Relaxed surfaces of IrCr3Cu2Se8 (P4332)

Miller indices refer to the conventional cell with roughly a = 10.4 Å. A slab's termination, or an adsorbate's site, needn't be the most stable one. Unless it was free, the lattice is the bulk crystal's, which may come from another functional.

A (100) slab (12 Cr, 8 Cu, 4 Ir and 32 Se atoms, net moment 30.2 μB), relaxed in r2SCAN:
56
Lattice="10.3596 0 0 0 10.3596 0 0 0 24.7517" pbc="T T F"
Se 1.053 1.089 8.344
Se 6.527 1.39 8.336
Se 8.984 3.766 8.3
Se 4.091 4.085 8.353
Se 3.704 8.992 8.371
Se 1.406 6.624 8.459
Se 6.429 6.416 8.578
Se 9.134 9.132 8.573
Cr 8.916 1.32 8.696
Cr 6.581 3.86 8.679
Cr 3.904 6.56 8.673
Ir 1.284 9.008 8.814
Cu 2.549 2.611 9.199
Cu 10.306 5.182 9.663
Cu 5.164 10.342 9.682
Se 9.116 1.189 11.078
Cr 1.246 1.251 11.059
Se 3.806 1.352 11.119
Se 1.348 3.818 11.091
Cr 3.911 3.915 11.085
Se 6.397 3.993 11.061
Se 3.995 6.405 11.066
Ir 6.477 6.476 11.085
Cr 9.031 9.039 11.066
Se 8.977 6.521 11.174
Se 6.521 8.974 11.153
Se 1.187 9.127 11.156
Cu 7.73 2.586 12.361
Cu 2.629 7.766 12.391
Se 1.383 1.341 13.578
Se 3.839 3.794 13.599
Se 9.172 3.947 13.596
Se 6.554 6.532 13.632
Se 6.365 1.225 13.686
Ir 3.883 1.296 13.666
Cr 1.329 3.859 13.686
Se 1.244 6.369 13.674
Cr 9.114 6.431 13.692
Se 9.012 8.997 13.661
Cr 6.449 9.095 13.667
Se 3.963 9.173 13.691
Cu 0.054 0.002 15.089
Cu 5.196 5.163 15.07
Cu 7.811 7.791 15.553
Ir 9.076 3.828 15.938
Cr 6.455 1.38 16.079
Cr 1.444 6.5 16.055
Cr 3.779 9.04 16.073
Se 3.93 1.236 16.174
Se 1.225 3.952 16.178
Se 8.954 1.445 16.293
Se 6.655 3.812 16.38
Se 9.307 6.269 16.408
Se 3.833 6.57 16.415
Se 6.269 9.265 16.399
Se 1.376 8.945 16.452

A (100) slab (12 Cr, 8 Cu, 4 Ir and 32 Se atoms, net moment 30.2 μB), relaxed in r2SCAN with the first 28 atoms held:
56
Lattice="10.3596 0 0 0 10.3596 0 0 0 23.5138" pbc="T T F"
Se 8.975 3.813 9.75
Se 6.52 1.34 9.798
Cr 6.445 3.855 9.843
Cr 3.885 6.445 9.813
Se 1.366 6.568 9.753
Se 3.792 8.975 9.772
Ir 1.295 9.065 9.843
Se 1.205 1.202 9.915
Cr 9.035 1.295 9.873
Se 3.93 3.93 9.889
Se 6.403 6.385 9.936
Se 9.158 9.136 9.933
Cu 10.324 5.216 11.102
Cu 5.144 10.324 11.174
Se 3.978 6.403 12.343
Se 1.223 9.155 12.34
Se 9.11 1.249 12.387
Cr 1.265 1.325 12.433
Cr 3.855 3.885 12.403
Se 6.385 3.978 12.361
Ir 6.475 6.475 12.433
Se 3.795 1.366 12.526
Se 1.34 3.839 12.478
Se 8.972 6.565 12.504
Se 6.546 8.972 12.523
Cr 9.065 9.095 12.463
Cu 2.626 7.806 13.692
Cu 7.734 2.626 13.764
Se 3.978 1.189 7.063
Se 1.159 3.989 7.108
Se 9.156 6.341 7.088
Se 6.38 9.142 7.123
Se 8.944 1.409 7.322
Se 6.592 3.753 7.297
Se 3.784 6.579 7.288
Se 1.364 9.003 7.328
Cr 6.416 1.219 7.437
Ir 9.098 3.91 7.44
Cr 1.282 6.484 7.374
Cr 3.909 9.094 7.401
Cu 2.56 2.547 8.392
Cu 7.791 7.748 8.45
Cu 0.007 0.016 14.344
Cu 5.198 5.13 14.299
Ir 3.979 1.207 14.862
Cr 1.209 3.995 14.85
Cr 9.143 6.408 14.878
Cr 6.344 9.188 14.891
Se 1.221 6.415 15.115
Se 6.388 1.251 15.187
Se 1.499 1.488 15.207
Se 3.712 3.682 15.197
Se 9.149 3.982 15.174
Se 6.628 6.673 15.162
Se 8.859 8.909 15.2
Se 3.922 9.151 15.194
